Relaxed structures from a DFT study of Ni on Ga's site at the threading screw (c-type) dislocation in GaN (P63mc)

They can include metastable forms and reference structures, such as a clean host or a free molecule. Learned potentials proposed many of the starting structures, and made any amorphous part.

The defect in the dipole's cell (Ga335N336Ni, charge +1), relaxed in r2SCAN:
672
Lattice="17.5781 -19.2567 2.5678 20.6375 19.2567 -2.5087 0 0 10.3674" pbc="T T T"
N 16.962 10.536 -1.321
N 23.311 10.559 -1.308
N 15.37 13.3 -1.35
N 24.89 13.328 -1.294
N 20.135 10.551 -1.237
N 18.536 13.315 -1.165
N 21.714 13.324 -1.152
N 23.284 16.093 -0.983
Ga 13.752 8.691 -0.903
Ga 26.524 8.727 -0.906
N 20.104 16.085 -0.926
Ga 15.344 11.446 -0.773
Ga 15.35 5.945 -0.657
Ga 24.933 5.977 -0.706
Ga 16.943 8.7 -0.675
Ga 23.333 8.723 -0.679
Ga 24.924 11.476 -0.739
Ga 20.138 8.714 -0.599
Ga 18.534 11.457 -0.603
Ga 21.73 11.468 -0.594
Ga 18.548 5.959 -0.515
Ga 21.743 5.97 -0.529
Ga 16.93 14.204 -0.535
Ga 23.317 14.221 -0.505
Ga 23.349 3.229 -0.379
Ga 20.122 14.211 -0.442
Ga 16.963 3.209 -0.335
Ga 20.159 3.219 -0.296
N 4.245 3.238 -0.246
Ga 18.511 16.956 -0.208
Ga 21.698 16.964 -0.211
Ga 12.202 0.46 0.016
Ga 15.394 0.465 -0.016
Ga 18.585 0.467 -0.01
Ga 21.773 0.477 -0.015
N 32.809 3.226 0.014
N 7.494 3.228 0.061
N 9.264 0.386 0.233
Ga 2.629 2.287 0.239
Ga 23.394 -2.27 0.367
Ga 5.826 2.285 0.356
Ga 34.453 2.275 0.409
N 28.268 -3.212 0.546
Ga 13.828 -2.283 0.474
N 9.054 5.948 0.507
N 31.231 5.974 0.459
Ga 26.585 -2.283 0.623
N 29.587 3.243 0.601
Ga 31.26 2.311 0.71
N 10.622 8.705 0.707
N 29.655 8.735 0.719
Ga 24.981 -5.03 0.788
N 8.946 -3.144 0.771
N 10.742 3.212 0.808
Ga 32.874 5.034 0.848
N 29.79 -5.967 0.85
N 7.427 -5.924 0.912
Ga 12.243 -5.021 0.9
Ga 10.634 -2.243 0.932
Ga 9.052 2.383 0.872
Ga 7.394 5.029 0.876
N 28.063 5.974 0.9
N 12.225 5.943 0.976
N 26.483 8.735 1.05
Ga 10.649 -7.768 1.131
Ga 26.566 -7.794 1.095
N 13.794 8.7 1.053
Ga 28.146 -5.03 1.232
N 31.368 -3.19 1.246
N 24.909 5.953 1.248
Ga 8.987 7.775 1.157
N 15.381 11.457 1.182
N 24.895 11.498 1.217
N 5.808 -3.163 1.314
N 26.513 3.17 1.272
Ga 29.711 5.049 1.291
N 15.377 5.92 1.3
N 16.963 8.693 1.28
N 23.314 8.72 1.275
Ga 9.061 -4.983 1.355
N 13.807 3.136 1.435
Ga 10.585 5.021 1.394
N 18.558 5.933 1.44
N 21.738 5.944 1.426
N 20.139 8.706 1.355
N 18.548 11.466 1.351
N 21.721 11.48 1.359
N 16.963 14.227 1.42
N 23.301 14.253 1.45
Ga 7.476 -7.769 1.487
Ga 29.737 -7.806 1.474
N 29.683 -0.245 1.524
N 28.349 0.371 1.521
Ga 12.165 7.783 1.547
Ga 28.113 7.813 1.524
N 20.128 14.236 1.512
N 34.505 -3.172 1.566
N 16.982 3.164 1.622
N 23.352 3.175 1.578
Ga 31.322 -5.062 1.74
Ga 29.737 -2.28 1.667
N 7.16 -0.369 1.663
Ga 28.168 2.324 1.749
N 20.167 3.175 1.661
Ga 13.754 10.534 1.67
Ga 26.52 10.57 1.704
N 18.534 16.991 1.746
N 21.703 17 1.744
Ga 5.872 -5.03 1.78
N 4.157 -0.39 1.81
Ga 26.535 5.057 1.775
Ga 15.348 7.78 1.847
Ga 24.932 7.811 1.827
Ga 7.393 -2.252 1.886
N 1.012 -0.41 1.867
N 32.857 -0.394 1.915
N 36.048 -0.412 1.948
N 15.422 0.393 1.94
N 18.602 0.416 1.946
N 21.794 0.42 1.943
N 25.006 0.402 1.885
Ga 13.756 5.024 1.869
Ga 16.945 10.531 1.909
Ga 23.332 10.56 1.921
Ga 15.353 13.269 1.882
Ga 24.925 13.32 1.934
N 12.256 0.29 1.971
Ga 18.545 7.791 1.997
Ga 21.74 7.802 1.99
Ga 20.138 10.546 1.993
Ga 12.234 2.218 2.051
Ga 16.955 5.039 2.093
Ga 20.151 5.049 2.148
Ga 23.345 5.055 2.055
Ga 18.536 13.285 2.064
Ga 21.729 13.301 2.076
Ga 4.244 -2.28 2.191
N 20.216 -2.329 2.248
Ga 32.903 -2.305 2.222
Ga 24.961 2.309 2.228
N 2.614 2.35 2.195
Ga 23.317 16.057 2.244
N 15.389 -16.031 2.319
N 18.603 -16.026 2.259
N 17.022 -2.338 2.268
N 23.422 -2.329 2.326
Ga 8.805 0.343 2.309
Ga 15.387 2.286 2.31
N 5.803 2.38 2.306
Ga 20.122 16.04 2.302
N 13.84 -2.361 2.426
Ga 18.573 2.298 2.383
Ga 21.763 2.306 2.368
N 34.427 2.335 2.368
N 16.998 -13.292 2.505
N 20.21 -13.287 2.513
N 18.617 -5.073 2.477
N 21.817 -5.067 2.528
N 18.608 -10.551 2.605
N 17.012 -7.814 2.624
N 20.215 -7.809 2.614
N 15.421 -5.08 2.576
N 26.649 -2.368 2.59
Ga 2.596 0.461 2.597
Ga 5.714 0.473 2.586
N 13.789 -13.289 2.651
N 23.426 -13.29 2.695
N 15.402 -10.553 2.679
N 21.816 -10.549 2.685
N 25.015 -5.059 2.743
Ga 13.85 -0.46 2.746
Ga 17.013 -0.454 2.689
Ga 26.524 -0.483 2.702
Ga 20.192 -0.448 2.684
Ga 23.375 -0.439 2.697
Ga 34.471 0.439 2.725
Ga 31.329 0.502 2.718
Ga 37.647 0.451 2.684
N 31.206 2.403 2.67
Ga 17.01 -16.974 2.815
N 13.813 -7.815 2.787
N 23.417 -7.805 2.758
N 8.965 2.27 2.829
N 7.423 5.059 2.829
N 32.842 5.07 2.804
N 12.2 -10.534 2.9
N 25.02 -10.549 2.923
N 12.232 -5.09 2.852
N 10.679 -2.421 2.892
Ga 18.618 -3.203 2.967
Ga 21.803 -3.195 3.002
Ga 4.201 3.211 2.98
Ga 15.416 -14.225 3.129
Ga 18.605 -14.223 3.064
N 10.608 -7.769 3.088
N 26.61 -7.788 3.052
Ga 15.446 -3.21 3.058
Ga 10.719 -0.535 3.103
N 9.033 7.765 3.115
Ga 21.793 -14.222 3.15
Ga 17.015 -11.472 3.235
Ga 20.201 -11.468 3.241
Ga 17.028 -5.962 3.196
Ga 20.209 -5.955 3.176
N 28.217 -5.026 3.191
Ga 24.991 -3.185 3.183
Ga 32.864 3.196 3.247
Ga 15.43 -8.719 3.335
Ga 18.613 -8.715 3.253
Ga 21.797 -8.712 3.323
Ga 23.39 -5.951 3.311
N 9.007 -4.99 3.316
Ga 7.378 3.177 3.273
N 29.636 5.038 3.252
Ga 13.827 -11.466 3.381
Ga 23.386 -11.47 3.406
N 7.43 -7.752 3.445
N 29.785 -7.792 3.431
Ga 13.853 -5.972 3.375
Ga 12.303 -3.239 3.357
N 10.629 4.97 3.356
Ga 24.978 -8.712 3.546
N 12.205 7.752 3.505
N 28.068 7.8 3.48
Ga 12.239 -8.7 3.561
Ga 26.565 -5.944 3.627
N 29.911 -2.273 3.612
N 13.787 10.53 3.626
Ga 10.651 -11.456 3.668
Ga 10.654 -5.93 3.718
N 5.839 -4.979 3.739
N 31.391 -5.047 3.695
N 27.943 2.314 3.683
N 26.459 5.055 3.73
Ga 8.98 5.921 3.731
Ga 31.292 5.953 3.688
N 26.485 10.567 3.66
Ga 28.218 -3.198 3.767
N 7.425 -2.171 3.845
Ga 29.656 3.212 3.847
N 13.8 4.985 3.827
N 15.377 7.765 3.803
N 24.894 7.807 3.782
N 15.36 13.311 3.836
Ga 9.062 -8.689 3.889
Ga 28.15 -8.718 3.888
N 21.725 7.794 3.944
Ga 10.572 8.693 3.934
Ga 29.702 8.725 3.947
N 16.957 10.541 3.863
N 20.132 10.555 3.947
N 23.308 10.565 3.876
N 24.889 13.331 3.891
Ga 9.077 -3.163 3.975
N 12.245 2.176 3.996
Ga 10.568 3.135 4
N 16.971 5.011 4.047
N 23.31 5.036 4.009
N 18.552 7.782 3.95
N 18.531 13.319 4.02
N 21.711 13.327 4.032
Ga 29.742 -5.972 4.081
Ga 7.475 -5.927 4.139
N 4.247 -2.233 4.147
N 20.144 5.026 4.102
Ga 28.109 5.979 4.127
N 32.971 -2.268 4.175
N 24.881 2.277 4.182
Ga 12.156 5.927 4.203
N 23.281 16.095 4.201
N 15.389 2.246 4.264
N 18.566 2.263 4.337
N 21.735 2.271 4.322
Ga 13.75 8.695 4.28
Ga 26.52 8.732 4.279
N 20.097 16.088 4.259
Ga 15.338 11.454 4.411
Ga 24.922 11.478 4.446
Ga 31.353 -3.265 4.47
Ga 5.892 -3.175 4.539
N 5.845 0.534 4.519
Ga 26.492 3.28 4.513
Ga 15.347 5.947 4.527
Ga 24.919 5.995 4.48
Ga 16.94 8.704 4.509
Ga 23.327 8.73 4.506
N 16.985 -0.491 4.644
N 20.168 -0.484 4.638
N 26.411 -0.476 4.637
N 2.639 0.5 4.55
N 37.67 0.489 4.639
Ga 20.135 8.717 4.585
Ga 18.531 11.461 4.581
Ga 21.727 11.472 4.59
Ga 29.866 -0.591 4.688
N 13.781 -0.508 4.702
N 23.325 -0.481 4.65
N 31.429 0.478 4.661
N 34.509 0.481 4.681
Ga 27.968 0.608 4.693
Ga 13.748 3.197 4.657
Ga 18.544 5.963 4.669
Ga 21.735 5.977 4.655
Ga 16.923 14.21 4.651
Ga 20.119 14.214 4.742
Ga 23.315 14.223 4.679
N 16.996 -16.92 4.772
Ga 34.518 -3.236 4.793
Ga 16.959 3.211 4.849
Ga 23.329 3.241 4.804
N 18.605 -3.228 4.922
Ga 7.505 -0.403 4.901
N 4.247 3.239 4.938
Ga 20.149 3.223 4.888
N 18.601 -14.177 5.018
N 15.396 -3.232 5.015
N 21.81 -3.225 4.958
Ga 4.255 -0.45 5.044
Ga 18.5 16.957 4.978
Ga 21.694 16.965 4.973
N 15.399 -14.184 5.084
N 21.8 -14.168 5.104
N 20.215 -5.966 5.131
N 25.019 -3.222 5.139
Ga 1.056 -0.463 5.096
N 10.466 -0.406 5.085
Ga 24.887 0.514 5.129
N 17.004 -11.445 5.189
N 20.208 -11.44 5.194
N 18.611 -8.705 5.206
N 17.008 -5.968 5.15
Ga 32.944 -0.513 5.156
Ga 36.096 -0.479 5.181
Ga 12.2 0.46 5.2
Ga 15.389 0.465 5.168
Ga 18.574 0.469 5.175
Ga 21.745 0.481 5.173
N 7.496 3.228 5.245
N 32.826 3.218 5.205
N 13.802 -11.446 5.337
N 15.404 -8.706 5.289
N 21.817 -8.706 5.277
N 13.797 -5.962 5.332
N 23.422 -5.966 5.268
N 12.168 -3.205 5.321
N 23.413 -11.45 5.36
N 9.264 0.387 5.417
Ga 2.632 2.287 5.423
Ga 15.412 -16.06 5.544
Ga 18.598 -16.052 5.487
N 12.199 -8.7 5.517
N 25.019 -8.718 5.502
Ga 17.01 -2.285 5.497
Ga 20.196 -2.281 5.475
Ga 23.38 -2.267 5.549
Ga 5.828 2.285 5.54
N 10.608 -11.459 5.624
N 26.621 -5.959 5.584
Ga 34.472 2.266 5.588
N 31.233 5.961 5.645
Ga 17.01 -13.304 5.734
Ga 20.193 -13.298 5.742
N 10.589 -5.932 5.677
Ga 18.611 -5.037 5.707
N 28.255 -3.185 5.714
Ga 13.827 -2.283 5.658
N 9.055 5.949 5.69
Ga 18.607 -10.546 5.835
N 9.018 -8.696 5.845
N 28.197 -8.729 5.845
Ga 20.204 -7.791 5.844
Ga 15.427 -5.038 5.806
Ga 21.797 -5.033 5.757
Ga 26.559 -2.265 5.791
N 29.616 3.174 5.796
Ga 13.83 -13.302 5.88
Ga 23.377 -13.304 5.921
Ga 15.423 -10.547 5.909
Ga 21.793 -10.546 5.914
Ga 17.018 -7.792 5.855
Ga 31.304 2.225 5.863
N 10.622 8.707 5.891
N 29.656 8.729 5.903
Ga 13.833 -7.789 6.017
Ga 23.389 -7.792 5.987
N 29.781 -5.958 6.035
Ga 24.974 -5.027 5.974
N 8.945 -3.144 5.955
N 10.743 3.212 5.992
Ga 32.877 5.022 6.033
Ga 24.979 -10.558 6.15
Ga 12.239 -10.541 6.128
N 7.426 -5.923 6.096
Ga 12.243 -5.021 6.084
Ga 10.633 -2.243 6.116
Ga 9.053 2.383 6.057
Ga 7.395 5.029 6.06
N 28.073 5.956 6.082
N 12.225 5.945 6.16
N 13.793 8.702 6.236
N 26.488 8.728 6.234
Ga 10.649 -7.766 6.315
Ga 26.565 -7.79 6.279
Ga 8.987 7.776 6.341
Ga 28.138 -5.012 6.406
N 31.324 -3.156 6.427
N 24.915 5.947 6.436
N 15.377 11.465 6.365
N 24.896 11.496 6.401
Ga 9.06 -4.982 6.539
N 5.807 -3.162 6.498
N 26.528 3.155 6.475
Ga 29.718 5.013 6.462
N 15.377 5.922 6.484
N 16.962 8.696 6.463
N 20.139 8.708 6.539
N 23.316 8.718 6.46
N 18.545 11.471 6.535
N 21.72 11.481 6.544
N 13.807 3.136 6.619
Ga 10.585 5.021 6.577
N 18.558 5.934 6.624
N 21.739 5.944 6.61
N 16.955 14.239 6.604
N 23.3 14.253 6.634
Ga 7.475 -7.767 6.671
Ga 29.734 -7.799 6.658
Ga 12.165 7.784 6.73
Ga 28.118 7.8 6.706
N 20.124 14.24 6.696
N 34.49 -3.165 6.752
N 7.16 -0.369 6.847
N 29.578 -0.317 6.792
N 28.232 0.303 6.811
N 16.981 3.164 6.806
N 20.167 3.176 6.845
N 23.352 3.174 6.762
Ga 31.309 -5.041 6.918
Ga 29.677 -2.268 6.889
Ga 28.169 2.249 6.923
Ga 13.753 10.537 6.854
Ga 26.522 10.566 6.887
N 18.521 16.997 6.931
N 21.697 17.002 6.928
Ga 5.872 -5.029 6.965
N 4.156 -0.39 6.995
Ga 26.544 5.046 6.959
Ga 15.348 7.782 7.031
Ga 24.935 7.807 7.012
Ga 7.392 -2.251 7.07
N 1.006 -0.409 7.053
N 32.792 -0.383 7.131
N 36.032 -0.411 7.139
N 15.421 0.393 7.124
N 18.6 0.416 7.131
N 21.791 0.419 7.131
N 24.998 0.398 7.089
Ga 13.756 5.025 7.053
Ga 16.942 10.535 7.092
Ga 23.332 10.559 7.105
Ga 15.345 13.28 7.063
Ga 24.924 13.319 7.118
N 12.255 0.29 7.155
Ga 12.234 2.218 7.235
Ga 23.347 5.053 7.24
Ga 18.545 7.792 7.181
Ga 21.741 7.802 7.174
Ga 20.136 10.548 7.177
Ga 18.53 13.291 7.248
Ga 16.955 5.04 7.277
Ga 20.152 5.049 7.332
Ga 21.726 13.303 7.26
N 18.608 -16.025 7.442
Ga 4.242 -2.279 7.375
N 20.213 -2.329 7.432
Ga 32.879 -2.296 7.405
N 2.614 2.35 7.379
Ga 24.96 2.304 7.412
Ga 23.313 16.058 7.427
N 15.4 -16.029 7.5
N 17.021 -2.338 7.452
N 23.412 -2.33 7.508
Ga 8.804 0.343 7.493
Ga 15.387 2.286 7.494
N 34.431 2.332 7.546
N 5.803 2.38 7.49
Ga 20.114 16.044 7.486
N 13.839 -2.362 7.61
Ga 18.573 2.298 7.567
Ga 21.764 2.305 7.553
N 17 -13.291 7.689
N 20.211 -13.287 7.697
N 18.616 -5.073 7.661
N 21.814 -5.067 7.712
N 13.791 -13.291 7.837
N 18.608 -10.551 7.788
N 17.011 -7.815 7.808
N 20.214 -7.81 7.798
N 15.42 -5.081 7.76
N 26.627 -2.367 7.763
Ga 26.597 -0.462 7.842
Ga 2.592 0.461 7.781
Ga 5.713 0.473 7.77
N 23.427 -13.29 7.878
N 15.402 -10.554 7.863
N 21.816 -10.549 7.869
N 23.416 -7.805 7.942
N 25.009 -5.058 7.929
Ga 13.85 -0.46 7.93
Ga 17.012 -0.454 7.873
Ga 20.192 -0.448 7.869
Ga 23.384 -0.44 7.88
Ga 31.127 0.391 7.94
Ga 34.429 0.438 7.9
Ga 37.636 0.451 7.869
N 31.212 2.314 7.853
Ga 17.018 -16.975 7.999
N 13.812 -7.816 7.971
N 12.231 -5.091 8.036
N 8.966 2.27 8.013
N 32.836 5.048 7.988
N 7.423 5.059 8.013
N 12.199 -10.539 8.084
N 25.02 -10.549 8.106
N 10.678 -2.421 8.076
Ga 18.607 -14.222 8.248
N 26.609 -7.787 8.235
Ga 15.445 -3.211 8.242
Ga 18.617 -3.203 8.151
Ga 21.8 -3.195 8.185
Ga 4.2 3.211 8.164
Ga 15.419 -14.226 8.314
Ga 21.794 -14.221 8.334
N 10.608 -7.771 8.272
Ga 10.719 -0.535 8.287
N 9.033 7.764 8.299
Ga 17.015 -11.472 8.419
Ga 20.201 -11.468 8.424
Ga 18.613 -8.715 8.437
Ga 17.027 -5.963 8.38
Ga 20.207 -5.955 8.36
N 28.21 -5.019 8.368
Ga 24.988 -3.178 8.362
Ga 32.854 3.163 8.416
N 29.645 5.025 8.421
Ga 15.429 -8.72 8.519
Ga 21.796 -8.712 8.507
Ga 23.387 -5.95 8.495
N 9.007 -4.991 8.5
Ga 12.302 -3.24 8.541
Ga 7.378 3.177 8.457
N 10.63 4.97 8.539
Ga 13.827 -11.469 8.566
Ga 23.386 -11.469 8.589
N 7.431 -7.754 8.629
N 29.783 -7.786 8.615
Ga 13.853 -5.974 8.559
Ga 12.238 -8.703 8.744
Ga 24.978 -8.712 8.729
N 12.206 7.75 8.688
N 28.072 7.79 8.663
Ga 26.562 -5.943 8.807
N 29.851 -2.231 8.841
N 13.79 10.525 8.809
N 26.487 10.562 8.843
Ga 10.651 -11.466 8.851
Ga 10.653 -5.932 8.901
N 5.838 -4.98 8.923
N 31.38 -5.026 8.873
N 28.026 2.224 8.901
N 26.483 5.022 8.914
Ga 8.98 5.92 8.914
Ga 31.294 5.948 8.868
Ga 28.18 -3.193 8.953
N 7.423 -2.172 9.029
Ga 29.694 3.208 9.014
N 13.801 4.984 9.011
N 15.379 7.762 8.986
N 24.902 7.793 8.966
Ga 9.062 -8.693 9.072
Ga 28.15 -8.716 9.072
N 18.555 7.778 9.134
N 21.729 7.789 9.128
Ga 10.573 8.691 9.118
Ga 29.703 8.722 9.13
Ga 9.076 -3.164 9.159
N 12.247 2.176 9.18
Ga 10.569 3.134 9.184
N 16.974 5.009 9.231
N 23.32 5.025 9.193
Ga 29.738 -5.963 9.261
Ga 7.474 -5.928 9.322
N 4.245 -2.233 9.331
N 20.149 5.022 9.286
Ga 28.119 5.969 9.312
N 32.945 -2.246 9.361
N 15.392 2.245 9.448
N 24.909 2.26 9.364
Ga 12.157 5.926 9.387
N 18.573 2.262 9.521
N 21.75 2.268 9.507
Ga 5.89 -3.175 9.723
Ga 31.326 -3.246 9.657
N 2.631 0.499 9.734
N 5.842 0.534 9.703
Ga 26.529 3.244 9.693
N 16.992 -0.491 9.828
N 20.186 -0.483 9.824
N 23.371 -0.484 9.837
N 26.535 -0.496 9.817
N 37.649 0.489 9.824
Ga 13.75 3.196 9.841
N 13.784 -0.508 9.886
N 31.239 0.533 9.947
N 34.456 0.494 9.857
Ga 28.076 0.57 9.919
N 16.996 -16.921 9.956
Ga 34.499 -3.222 9.977
N 18.609 -3.227 10.106
N 21.819 -3.223 10.143
Ni 29.99 -0.778 10.083
Ga 7.504 -0.403 10.085
N 18.601 -14.178 10.202
N 15.399 -3.232 10.198
Ga 4.25 -0.449 10.227
N 15.399 -14.188 10.269
N 21.8 -14.168 10.288
N 17.009 -5.968 10.334
N 20.217 -5.965 10.315
N 25.036 -3.22 10.327
Ga 1.044 -0.461 10.279
Ga 32.876 -0.48 10.323
N 10.466 -0.406 10.268
Ga 24.958 0.493 10.287
N 17.004 -11.446 10.373
N 20.208 -11.44 10.378
N 18.611 -8.705 10.39
Ga 36.063 -0.471 10.356
N 13.8 -11.453 10.521
N 23.413 -11.45 10.544
N 15.404 -8.709 10.473
N 21.817 -8.706 10.461
N 13.798 -5.962 10.516
N 23.426 -5.965 10.452
N 12.169 -3.205 10.504
Ga 15.409 -16.065 10.728
Ga 18.597 -16.052 10.67
N 12.199 -8.702 10.701
N 25.019 -8.72 10.686
Ga 17.013 -2.285 10.681
Ga 20.203 -2.281 10.659
N 10.609 -11.464 10.807
N 26.626 -5.965 10.767
Ga 17.009 -13.305 10.917
Ga 20.193 -13.298 10.926
N 10.59 -5.933 10.861
Ga 18.613 -5.036 10.89
Ga 21.8 -5.033 10.941
Ga 18.606 -10.547 11.018
N 9.019 -8.699 11.029
N 28.199 -8.732 11.029
Ga 17.018 -7.793 11.038
Ga 20.205 -7.79 11.027
Ga 15.428 -5.038 10.99
Ga 13.824 -13.312 11.061
Ga 23.377 -13.305 11.104
Ga 15.421 -10.551 11.093
Ga 21.793 -10.546 11.098
Ga 13.833 -7.79 11.201
Ga 23.39 -7.792 11.171
Ga 24.979 -10.559 11.333
Ga 12.239 -10.543 11.311
